Relaxed structures: Cmce Ga(111) on I4/mcm CuAl2(110)

4 cells of Ga(111) on 5 of CuAl2(110), with [1-10] along [1-10]; the film is strained by +1.5% and −3.6% in the plane and +1.0% along its normal. The learned potential PET-MAD placed the film on the substrate, for up to three pairs of terminations. DFT then relaxed up to 6 Å on each side of the interface, with the rest of the substrate held and the rest of the film rigid, and the same atoms of each slab alone.

The interface (Al60Cu30Ga64), relaxed in r2SCAN+rVV10:
154
Lattice="0 8.4711 0 -11.9781 4.2355 0 0 0 35.84" pbc="T T F"
Al -0.008 0.748 6.588
Al -9.588 3.498 6.586
Al -4.796 3.498 6.586
Al -0.005 3.498 6.586
Al -7.195 4.984 6.588
Al -2.404 4.984 6.588
Al -7.192 7.733 6.586
Al -2.401 7.733 6.586
Al -9.591 9.219 6.588
Al -4.8 9.219 6.588
Al -2.4 2.121 7.837
Al -9.587 6.357 7.837
Al -4.796 6.357 7.837
Al -0.004 6.357 7.837
Al -7.191 10.592 7.837
Cu -10.784 4.241 8.722
Cu -8.389 4.24 8.725
Cu -5.992 4.241 8.722
Cu -3.598 4.24 8.725
Cu -1.201 4.241 8.722
Cu -10.784 8.476 8.725
Cu -8.388 8.476 8.722
Cu -5.993 8.476 8.725
Cu -3.597 8.476 8.722
Cu -1.202 8.476 8.725
Al -4.797 2.123 9.425
Al -0.005 2.123 9.425
Al -7.192 6.359 9.425
Al -2.401 6.359 9.425
Al -9.588 10.594 9.425
Al -7.189 3.469 10.818
Al -2.398 3.469 10.818
Al -9.586 5.017 10.82
Al -4.794 5.017 10.82
Al -0.003 5.017 10.82
Al -9.585 7.705 10.818
Al -4.793 7.705 10.818
Al -0.002 7.705 10.818
Al -7.19 9.252 10.82
Al -2.399 9.252 10.82
Al -4.791 2.118 12.145
Al 0 2.118 12.145
Al -7.187 6.353 12.145
Al -2.396 6.353 12.145
Al -9.582 10.589 12.145
Cu -10.784 4.247 12.923
Cu -8.381 4.238 12.924
Cu -3.603 4.228 12.938
Cu -1.204 4.237 12.926
Cu -10.785 8.482 12.921
Cu -8.382 8.465 12.926
Cu -3.602 8.47 12.949
Cu -1.205 8.474 12.942
Cu -5.99 4.228 12.953
Cu -5.994 8.466 12.958
Al -2.397 2.117 13.689
Al -4.791 6.347 13.704
Al -9.587 6.36 13.657
Al 0.001 6.364 13.663
Al -7.197 10.58 13.694
Al -9.592 3.474 15.01
Al -0.017 3.455 15.013
Al -2.41 4.993 15.026
Al -9.581 9.252 15.022
Al -4.805 3.434 15.072
Al -11.976 5.003 15.062
Al -7.171 5.003 15.058
Al -7.208 7.717 15.095
Al -2.398 7.715 15.064
Al -4.801 9.188 15.099
Al -9.61 6.411 16.335
Al -0.015 6.382 16.328
Al -2.361 2.089 16.377
Al -4.828 6.306 16.388
Al -7.199 10.563 16.41
Cu -8.406 4.24 17.071
Cu -1.187 4.228 17.141
Cu -10.798 8.495 17.09
Cu -3.6 4.213 17.173
Cu -10.78 4.266 17.17
Cu -8.406 8.52 17.186
Cu -6.016 4.17 17.286
Cu -5.989 8.385 17.294
Cu -3.591 8.447 17.258
Cu -1.185 8.483 17.257
Al -4.77 2.089 17.645
Al -2.39 6.293 17.608
Al -7.265 6.331 17.71
Al -9.683 10.612 17.684
Al -11.94 6.409 17.754
Ga -9.214 5.202 19.17
Ga -2.366 3.595 19.266
Ga -11.911 8.952 19.392
Ga -4.655 4.832 19.518
Ga -2.413 7.998 19.507
Ga -8.194 9.666 19.526
Ga -6.153 2.778 19.743
Ga -11.924 4.562 19.689
Ga -5.751 7.005 19.686
Ga -4.634 9.222 20.021
Ga -10.568 11 20.243
Ga -10.788 6.96 20.341
Ga -8.217 7.393 20.484
Ga -2.211 5.792 20.662
Ga -2.163 1.696 20.801
Ga -8.267 3.666 20.863
Ga -5.952 7.87 22.144
Ga -5.831 3.675 22.156
Ga -11.963 9.908 22.201
Ga -11.922 5.66 22.296
Ga -3.517 4.697 22.667
Ga -9.503 6.694 22.747
Ga -3.585 8.936 22.735
Ga -9.553 10.869 22.774
Ga -2.157 6.942 23.101
Ga -8.106 8.915 23.07
Ga -2.137 2.711 23.191
Ga -8.088 4.735 23.199
Ga -5.681 5.892 23.639
Ga -5.788 10.126 23.635
Ga -11.69 7.967 23.69
Ga -11.697 12.143 23.697
Ga -3.449 1.432 25.187
Ga -9.438 3.55 25.187
Ga -3.449 5.668 25.187
Ga -9.438 7.786 25.187
Ga -0.999 2.448 25.613
Ga -6.988 4.566 25.613
Ga -0.999 6.683 25.613
Ga -6.988 8.801 25.613
Ga -5.641 2.605 26.281
Ga -11.63 4.723 26.281
Ga -5.641 6.841 26.281
Ga -11.63 8.958 26.281
Ga -3.255 3.655 26.593
Ga -9.244 5.773 26.593
Ga -3.255 7.891 26.593
Ga -9.244 10.009 26.593
Ga -1.031 3.393 28.07
Ga -7.02 5.51 28.07
Ga -1.031 7.628 28.07
Ga -7.02 9.746 28.07
Ga -4.422 2.546 28.863
Ga -10.411 4.664 28.863
Ga -4.422 6.782 28.863
Ga -10.411 8.9 28.863
Ga -3.113 4.707 29.077
Ga -9.102 6.825 29.077
Ga -3.113 8.942 29.077
Ga -9.102 11.06 29.077
Ga -0.695 1.344 29.348
Ga -6.684 3.462 29.348
Ga -0.695 5.58 29.348
Ga -6.684 7.698 29.348

The strained slab of Cmce Ga(111) alone (Ga64), relaxed in r2SCAN+rVV10:
64
Lattice="0 8.4711 0 -11.9781 4.2355 0 0 0 24" pbc="T T F"
Ga -8.373 5.888 6.707
Ga -2.387 8.005 6.707
Ga -0.097 0.286 7.614
Ga -6.085 6.641 7.617
Ga -10.562 6.561 7.845
Ga -4.575 8.682 7.847
Ga -6.05 2.226 7.867
Ga -0.059 4.341 7.87
Ga -4.872 4.521 7.937
Ga -10.861 10.875 7.939
Ga -2.555 3.716 7.961
Ga -8.544 10.066 7.959
Ga -7.963 4.072 8.491
Ga -1.969 6.192 8.493
Ga -2.261 1.337 8.666
Ga -8.251 7.689 8.667
Ga -11.941 5.658 10.108
Ga -5.953 7.777 10.11
Ga -5.945 3.595 10.247
Ga -11.933 9.949 10.249
Ga -3.538 4.654 10.474
Ga -9.526 11.007 10.475
Ga -9.593 6.67 10.682
Ga -3.604 8.788 10.682
Ga -2.223 2.602 11.01
Ga -8.212 8.955 11.01
Ga -8.177 4.703 11.1
Ga -2.189 6.821 11.1
Ga -5.746 5.834 11.609
Ga -11.776 7.898 11.578
Ga -5.787 10.017 11.579
Ga -11.735 12.189 11.609
Ga -3.547 1.365 13.104
Ga -9.536 3.482 13.104
Ga -3.547 5.6 13.104
Ga -9.536 7.718 13.104
Ga -1.097 2.38 13.53
Ga -7.086 4.498 13.53
Ga -1.097 6.615 13.53
Ga -7.086 8.733 13.53
Ga -5.739 2.537 14.198
Ga -11.728 4.655 14.198
Ga -5.739 6.773 14.198
Ga -11.728 8.891 14.198
Ga -3.353 3.588 14.51
Ga -9.342 5.706 14.51
Ga -3.353 7.823 14.51
Ga -9.342 9.941 14.51
Ga -1.129 3.325 15.987
Ga -7.118 5.442 15.987
Ga -1.129 7.56 15.987
Ga -7.118 9.678 15.987
Ga -4.52 2.479 16.78
Ga -10.509 4.596 16.78
Ga -4.52 6.714 16.78
Ga -10.509 8.832 16.78
Ga -3.211 4.639 16.994
Ga -9.2 6.757 16.994
Ga -3.211 8.875 16.994
Ga -9.2 10.992 16.994
Ga -0.793 1.277 17.264
Ga -6.782 3.394 17.264
Ga -0.793 5.512 17.264
Ga -6.782 7.63 17.264

The interface (Al60Cu30Ga64), relaxed in r2SCAN+rVV10:
154
Lattice="0 8.4711 0 -11.9781 4.2355 0 0 0 35.84" pbc="T T F"
Al -4.795 2.121 6.558
Al -0.003 2.121 6.558
Al -7.19 6.357 6.558
Al -2.399 6.357 6.558
Al -9.586 10.592 6.558
Cu -10.781 4.237 6.997
Cu -8.384 4.236 6.993
Cu -5.989 4.237 6.997
Cu -3.593 4.236 6.993
Cu -1.198 4.237 6.997
Cu -10.78 8.471 6.993
Cu -8.385 8.473 6.997
Cu -5.988 8.471 6.993
Cu -3.594 8.473 6.997
Cu -1.197 8.471 6.993
Al -2.396 2.119 7.706
Al -9.583 6.355 7.706
Al -4.792 6.355 7.706
Al 0 6.355 7.706
Al -7.187 10.59 7.706
Al -0.001 0.754 9.099
Al -9.584 3.489 9.098
Al -4.793 3.489 9.098
Al -0.002 3.489 9.098
Al -7.188 4.99 9.099
Al -2.397 4.99 9.099
Al -7.188 7.725 9.098
Al -2.397 7.725 9.098
Al -9.584 9.226 9.099
Al -4.792 9.226 9.099
Al -2.395 2.118 10.433
Al -9.582 6.354 10.433
Al -4.791 6.354 10.433
Al 0 6.354 10.433
Al -7.186 10.589 10.433
Cu -10.78 4.236 11.185
Cu -8.385 4.236 11.185
Cu -5.989 4.236 11.185
Cu -3.593 4.236 11.185
Cu -1.198 4.236 11.185
Cu -10.78 8.471 11.185
Cu -8.385 8.471 11.185
Cu -5.989 8.471 11.185
Cu -3.593 8.471 11.185
Cu -1.198 8.471 11.185
Al -4.791 2.118 11.954
Al 0 2.118 11.954
Al -7.187 6.353 11.954
Al -2.396 6.353 11.954
Al -9.582 10.589 11.954
Al -2.403 3.449 13.281
Al -7.179 3.455 13.311
Al -9.551 5.007 13.301
Al -4.803 5.024 13.295
Al -9.576 7.693 13.292
Al -4.806 7.711 13.321
Al -7.182 9.235 13.322
Al -11.97 9.252 13.263
Al -2.412 9.251 13.287
Al -11.968 11.932 13.271
Al -11.966 6.364 14.62
Al -2.416 6.379 14.629
Al -4.834 2.108 14.661
Al -7.159 6.345 14.709
Al -9.557 10.588 14.665
Cu -1.214 4.27 15.333
Cu -1.204 8.467 15.33
Cu -10.758 4.229 15.36
Cu -5.97 4.242 15.435
Cu -3.581 4.281 15.386
Cu -10.79 8.476 15.361
Cu -8.402 8.466 15.433
Cu -3.599 8.465 15.444
Cu -8.364 4.214 15.457
Cu -6.001 8.468 15.496
Al -2.375 2.131 16.152
Al -0.016 6.356 16.185
Al -9.6 6.338 16.316
Al -4.756 6.353 16.398
Al -7.199 10.583 16.377
Al -0.056 3.411 17.349
Al -11.953 5.047 17.3
Al -4.656 3.404 17.388
Al -9.596 3.446 17.543
Al -7.366 7.72 17.527
Al -2.286 7.696 17.51
Al -9.741 9.197 17.512
Al -7.177 4.894 17.581
Al -2.329 5.031 17.564
Al -4.753 9.168 17.59
Ga -6.503 2.539 19.021
Ga -5.58 6.666 19.039
Ga -9.979 5.958 19.084
Ga -0.138 4.858 19.4
Ga -0.582 0.429 19.645
Ga -3.698 3.913 19.724
Ga -3.55 8.298 19.783
Ga -9.676 10.33 19.859
Ga -8.488 8.06 19.953
Ga -8.439 4.152 20.071
Ga -2.389 6.127 20.195
Ga -2.378 2.038 20.494
Ga -6.056 9.046 20.52
Ga -5.978 4.821 20.674
Ga -11.857 7.005 20.73
Ga -11.935 11.171 20.891
Ga -9.627 6.968 22.105
Ga -3.703 4.861 22.222
Ga -3.766 9.096 22.263
Ga -9.637 11.201 22.329
Ga -7.278 8.004 22.636
Ga -7.288 3.792 22.737
Ga -1.323 5.849 22.833
Ga -1.298 1.664 22.866
Ga -5.874 6.036 23.137
Ga -5.913 10.246 23.113
Ga -11.829 8.143 23.155
Ga -11.864 12.399 23.205
Ga -3.54 2.905 23.721
Ga -9.46 5.036 23.66
Ga -3.5 7.125 23.71
Ga -9.428 9.153 23.691
Ga -1.227 2.707 25.216
Ga -7.216 4.825 25.216
Ga -1.227 6.943 25.216
Ga -7.216 9.06 25.216
Ga -4.767 5.84 25.642
Ga -10.756 7.958 25.642
Ga -4.767 10.076 25.642
Ga -10.756 12.193 25.642
Ga -3.419 3.88 26.31
Ga -9.408 5.997 26.31
Ga -3.419 8.115 26.31
Ga -9.408 10.233 26.31
Ga -1.034 0.695 26.622
Ga -7.023 2.812 26.622
Ga -1.034 4.93 26.622
Ga -7.023 7.048 26.622
Ga -4.798 2.549 28.099
Ga -10.787 4.667 28.099
Ga -4.798 6.785 28.099
Ga -10.787 8.903 28.099
Ga -2.2 3.821 28.892
Ga -8.189 5.939 28.892
Ga -2.2 8.057 28.892
Ga -8.189 10.175 28.892
Ga -0.891 1.746 29.105
Ga -6.88 3.864 29.105
Ga -0.891 5.981 29.105
Ga -6.88 8.099 29.105
Ga -4.462 4.737 29.376
Ga -10.451 6.855 29.376
Ga -4.462 8.972 29.376
Ga -10.451 11.09 29.376
